Relaxed crystal structures

MgCd2Sb6 (I4122), relaxed in r2SCAN+rVV10:
{"group": "I4_122", "cell": {"a": 8.635, "c": 15.081}, "sites": [["Mg", "4a", 0, 0, 0], ["Cd", "8c", 0, 0, 0.3351], ["Sb", "8f", 0.0393, 0.25, 0.125], ["Sb", "16g", 0.0434, 0.252, 0.4588]]}

MgZnSb4 (F222), relaxed in r2SCAN+rVV10:
{"group": "F222", "cell": {"a": 12.059, "b": 11.823, "c": 4.856}, "sites": [["Mg", "4a", 0, 0, 0], ["Zn", "4c", 0.25, 0.25, 0.25], ["Sb", "16k", 0.1458, 0.1106, 0.6122]]}

MgZnSb4 (F222), relaxed in r2SCAN:
{"group": "F222", "cell": {"a": 12.172, "b": 11.902, "c": 4.879}, "sites": [["Mg", "4a", 0, 0, 0], ["Zn", "4c", 0.25, 0.25, 0.25], ["Sb", "16k", 0.1469, 0.1098, 0.6127]]}

MgZnSb4 (P21/c), relaxed in r2SCAN+rVV10:
{"group": "P2_1/c", "cell": {"a": 10.434, "b": 8.641, "c": 8.927, "beta": 102.34}, "sites": [["Mg", "4e", 0.0878, 0.7515, 0.3963], ["Zn", "4e", 0.3908, 0.1019, 0.2244], ["Sb", "4e", 0.4043, 0.4125, 0.2241], ["Sb", "4e", 0.2585, 0.4934, 0.4481], ["Sb", "4e", 0.2513, 0.0152, 0.429], ["Sb", "4e", 0.071, 0.2586, 0.3934]]}

MgCdBiSb3 (P1), relaxed in r2SCAN+rVV10:
{"group": "P1", "cell": {"a": 6.609, "b": 6.632, "c": 5.034, "alpha": 67.96, "beta": 67.42, "gamma": 77.94}, "sites": [["Mg", "1a", 0, 0, 0], ["Cd", "1a", 0.518, 0.518, 0.7407], ["Bi", "1a", 0.2606, 0.2567, 0.374], ["Sb", "1a", 0.716, 0.7964, 0.8777], ["Sb", "1a", 0.6986, 0.2081, 0.4272], ["Sb", "1a", 0.2982, 0.8201, 0.3304]]}

Mg3HgCd2Sb12 (C2), relaxed in r2SCAN+rVV10:
{"group": "C2", "cell": {"a": 27.187, "b": 5.025, "c": 8.614, "beta": 108.1}, "sites": [["Hg", "2a", 0, 0.0005, 0], ["Cd", "4c", 0.3333, 0, 0.333], ["Mg", "4c", 0.167, 0.7509, 0.1673], ["Mg", "2b", 0, 0.2488, 0.5], ["Sb", "4c", 0.0836, 0.3733, 0.1254], ["Sb", "4c", 0.4168, 0.3738, 0.4573], ["Sb", "4c", 0.7502, 0.3739, 0.7914], ["Sb", "4c", 0.014, 0.6272, 0.2646], ["Sb", "4c", 0.3469, 0.6263, 0.5973], ["Sb", "4c", 0.6802, 0.6262, 0.9309]]}

Mg4HgCd2ZnSb16 (I222), relaxed in r2SCAN+rVV10:
{"group": "I222", "cell": {"a": 24.303, "b": 12.154, "c": 4.977}, "sites": [["Hg", "2a", 0, 0, 0], ["Zn", "2b", 0.5, 0, 0], ["Cd", "4f", 0.2494, 0, 0.5], ["Mg", "8k", 0.1239, 0.2574, 0.7605], ["Sb", "8k", 0.0522, 0.1498, 0.374], ["Sb", "8k", 0.5509, 0.1377, 0.358], ["Sb", "8k", 0.3019, 0.1455, 0.877], ["Sb", "8k", 0.8033, 0.1459, 0.8744]]}

Mg4HgCd2ZnSb16 (P1), relaxed in r2SCAN+rVV10:
{"group": "P1", "cell": {"a": 17.132, "b": 8.637, "c": 4.969, "alpha": 90.26, "beta": 90.24, "gamma": 90.49}, "sites": [["Hg", "1a", -0.0264, 0.0728, -0.0134], ["Cd", "1a", 0.008, 0.5356, 0.7627], ["Zn", "1a", 0.2532, 0.5004, 0.4933], ["Cd", "1a", 0.2462, 0.0005, 0.227], ["Mg", "1a", 0.4963, -0.0027, 0], ["Mg", "1a", 0.4971, 0.4975, 0.7542], ["Mg", "1a", 0.7508, 0.5006, 0.5015], ["Mg", "1a", 0.7441, 0.0027, 0.2422], ["Sb", "1a", 0.0287, 0.2644, 0.3883], ["Sb", "1a", 0.9859, 0.7616, 0.361], ["Sb", "1a", 0.1256, 0.0397, 0.6219], ["Sb", "1a", 0.3741, 0.9535, 0.6092], ["Sb", "1a", 0.2693, 0.7407, 0.852], ["Sb", "1a", 0.2336, 0.2572, 0.8437], ["Sb", "1a", 0.3708, 0.5376, 0.1323], ["Sb", "1a", 0.1349, 0.4633, 0.1268], ["Sb", "1a", 0.518, 0.2485, 0.3751], ["Sb", "1a", 0.4808, 0.7444, 0.3702], ["Sb", "1a", 0.6232, 0.0402, 0.6276], ["Sb", "1a", 0.873, 0.9492, 0.6075], ["Sb", "1a", 0.7707, 0.7468, 0.8841], ["Sb", "1a", 0.7305, 0.2514, 0.8734], ["Sb", "1a", 0.8786, 0.543, 0.132], ["Sb", "1a", 0.6245, 0.4582, 0.126]]}

Mg4HgCd2ZnSb16 (P1), relaxed in r2SCAN+rVV10:
{"group": "P1", "cell": {"a": 10.63, "b": 8.747, "c": 9.124, "alpha": 89.98, "beta": 102.4, "gamma": 90.42}, "sites": [["Mg", "1a", 0.086, 0.751, 0.396], ["Mg", "1a", 0.9221, 0.2536, 0.1137], ["Mg", "1a", 0.9257, 0.2542, 0.6088], ["Mg", "1a", 0.0815, 0.7482, 0.8985], ["Hg", "1a", 0.4001, 0.1062, 0.231], ["Zn", "1a", 0.6201, 0.6002, 0.2813], ["Cd", "1a", 0.6173, 0.898, 0.7793], ["Cd", "1a", 0.3922, 0.3948, 0.7295], ["Sb", "1a", 0.4051, 0.4295, 0.2259], ["Sb", "1a", 0.6131, 0.9088, 0.2849], ["Sb", "1a", 0.6153, 0.5751, 0.7843], ["Sb", "1a", 0.3914, 0.0735, 0.725], ["Sb", "1a", 0.2607, 0.5037, 0.443], ["Sb", "1a", 0.754, 0.9965, 0.0683], ["Sb", "1a", 0.7507, 0.5031, 0.5551], ["Sb", "1a", 0.2496, 0.0055, 0.9466], ["Sb", "1a", 0.2433, 0.0164, 0.434], ["Sb", "1a", 0.7586, 0.5129, 0.0792], ["Sb", "1a", 0.7666, 0.9871, 0.5688], ["Sb", "1a", 0.2475, 0.4923, 0.9402], ["Sb", "1a", 0.0779, 0.2672, 0.398], ["Sb", "1a", 0.9324, 0.7588, 0.1114], ["Sb", "1a", 0.9354, 0.7378, 0.6083], ["Sb", "1a", 0.0728, 0.2454, 0.9001]]}
